Computed properties of BeZn2CdTe4 (P-42m)

BeZn2CdTe4 was derived from BeZn3Se4 (P-43m; itself a constructed crystal) by replacing 33.3% of the Zn by Cd in an ordered pattern, then replacing Se by Te.

Method
Our DFT code relaxed the cell in r2SCAN, with our DFT code's soft PAW datasets, plane waves to 500 eV, Gaussian smearing of 0.02 eV. That geometry also served for G0W0@r2SCAN (VASP). A copy was also relaxed with PBEsol (our DFT code).

Computing times, on virtual CPUs of a shared AMD EPYC server
Method | k-points | One run
r2SCAN (our DFT code) | 5×5×5 | 50 s on 1 CPU
PBEsol (our DFT code) | 5×5×5 | 31 s on 1 CPU
GLLB-SC (GPAW) | 5×5×5 | not given
HSE06 (our DFT code) | 3×3×3 | 59 s on 1 CPU
HISS (our DFT code) | 3×3×3 | 62 s on 1 CPU
G0W0@r2SCAN (VASP) | 3×3×3 | not given
evGW0@r2SCAN (VASP) | 2×2×2 | not given
One run is the wall time to compute the 8-atom cell from scratch, at fixed geometry with those k-points, plus any analysis of its bands, orbitals and charges, which differs between methods.

The G0W0@r2SCAN gap is rough, as its basis and k-mesh aren't fully converged. Spin-orbit coupling is left out of the properties listed below, though the crystal holds Te.

Structure
The crystal is tetragonal (P-42m). Its primitive cell in POSCAR format:
BeZn2CdTe4
1.0
6.0668 0 0
0 6.136 0
0 0 6.136
Be Cd Zn Te
1 1 2 4
Direct
0 0 0
0 0.5 0.5
0.5 0 0.5
0.5 0.5 0
0.2478 0.2297 0.2297
0.2478 0.7703 0.7703
0.7522 0.7703 0.2297
0.7522 0.2297 0.7703

Properties
Property | r2SCAN | G0W0@r2SCAN | PBEsol
Band gap (eV) | 1.86 | 2.52 | 1.37
Formation energy (eV/atom) | −0.510 | n/a | −0.357
Volume per atom (Å³) | 28.55 | n/a | 27.79
Mean static permittivity | 10.2 | n/a | 11.0
Bulk modulus (GPa) | n/a | n/a | 50
Harmonic-mean electron mass (m_e) | 0.162 | n/a | 0.129

In r2SCAN the gap is direct; the valence edge is mainly Te p; the conduction edge is mainly Zn s and Te s. The self-consistent evGW0@r2SCAN in the program VASP gives a band gap of 2.56 eV.

Stability
At 0 K, r2SCAN finds no imaginary vibration at the zone centre.